Relaxed crystal structures

Ni12Ge4BTe7 (R3m), relaxed in r2SCAN:
{"group": "R3m", "cell": {"a": 7.766, "c": 25.722}, "sites": [["B", "3a", 0, 0, 0.0698], ["Te", "9b", 0.4983, 0.5017, 0.0993], ["Te", "3a", 0, 0, 0.8948], ["Te", "9b", 0.5024, 0.4976, 0.8983], ["Ni", "3a", 0, 0, 0.9933], ["Ni", "9b", 0.4981, 0.5019, 0], ["Ni", "9b", 0.1464, 0.8536, 0.0539], ["Ni", "3a", 0, 0, 0.7177], ["Ni", "9b", 0.1668, 0.8332, 0.9459], ["Ni", "3a", 0, 0, 0.6151], ["Ge", "9b", 0.8325, 0.1675, 0.0014], ["Ge", "3a", 0, 0, 0.3218]]}

Ni3GeTe2 (R3m), no spin, relaxed in r2SCAN:
{"group": "R3m", "cell": {"a": 3.914, "c": 25.622}, "sites": [["Ni", "3a", 0, 0, 0], ["Te", "3a", 0, 0, 0.1006], ["Te", "3a", 0, 0, 0.8996], ["Ni", "3a", 0, 0, 0.719], ["Ni", "3a", 0, 0, 0.6145], ["Ge", "3a", 0, 0, 0.3335]]}

Ni6Ge2B (P-62m), relaxed in r2SCAN:
{"group": "P-62m", "cell": {"a": 6.138, "c": 2.934}, "sites": [["Ni", "3f", 0.2375, 0, 0], ["Ni", "3g", 0.6192, 0, 0.5], ["Ge", "2c", "1/3", "2/3", 0], ["B", "1b", 0, 0, 0.5]]}

Ni2Al5Ge (P21/m), relaxed in r2SCAN:
{"group": "P2_1/m", "cell": {"a": 6.428, "b": 7.39, "c": 4.855, "beta": 90.36}, "sites": [["Ni", "2e", 0.8666, 0.25, 0.9439], ["Ni", "2e", 0.3569, 0.25, 0.5433], ["Ge", "2e", -0.0184, 0.25, 0.4272], ["Al", "2e", 0.4974, 0.25, 0.0788], ["Al", "4f", 0.1692, 0.0493, 0.848], ["Al", "4f", 0.6617, 0.0554, 0.6503]]}

Ni10Ge2BTe3 (Amm2), relaxed in r2SCAN:
{"group": "Amm2", "cell": {"a": 5.133, "b": 5.137, "c": 19.702}, "sites": [["Ni", "2a", 0, 0, 0], ["Ni", "2b", 0.5, 0, 0.4963], ["Ge", "2b", 0.5, 0, -0.0017], ["Ge", "2a", 0, 0, 0.4981], ["Ni", "8f", 0.2522, 0.2524, 0.0849], ["Ni", "8f", 0.2486, 0.2482, 0.9125], ["B", "2a", 0, 0, 0.1102], ["Te", "2b", 0.5, 0, 0.6725], ["Te", "2a", 0, 0, 0.8253], ["Te", "2b", 0.5, 0, 0.3265]]}

Ni11Ge2BTe3 (Amm2), relaxed in r2SCAN:
{"group": "Amm2", "cell": {"a": 5.171, "b": 5.17, "c": 19.21}, "sites": [["Ni", "2a", 0, 0, 0], ["Ni", "2b", 0.5, 0, 0.4962], ["Ge", "2b", 0.5, 0, -0.001], ["Ge", "2a", 0, 0, 0.4961], ["Ni", "8f", 0.2504, 0.2521, 0.0861], ["Ni", "8f", 0.2498, 0.2467, 0.9107], ["B", "2a", 0, 0, 0.112], ["Te", "2b", 0.5, 0, 0.6744], ["Te", "2a", 0, 0, 0.8193], ["Te", "2b", 0.5, 0, 0.3208], ["Ni", "2b", 0.5, 0, 0.8068]]}

Ni12Ge4SiTe7 (R3m), relaxed in r2SCAN:
{"group": "R3m", "cell": {"a": 7.799, "c": 25.591}, "sites": [["Si", "3a", 0, 0, 0.0848], ["Te", "9b", 0.4989, 0.5011, 0.1007], ["Te", "3a", 0, 0, 0.8968], ["Te", "9b", 0.5012, 0.4988, 0.8991], ["Ni", "3a", 0, 0, 0.9955], ["Ni", "9b", 0.4994, 0.5006, -0.0002], ["Ni", "9b", 0.161, 0.839, 0.053], ["Ni", "3a", 0, 0, 0.7186], ["Ni", "9b", 0.1668, 0.8332, 0.947], ["Ni", "3a", 0, 0, 0.6153], ["Ge", "9b", 0.8335, 0.1665, 0.0033], ["Ge", "3a", 0, 0, 0.3265]]}
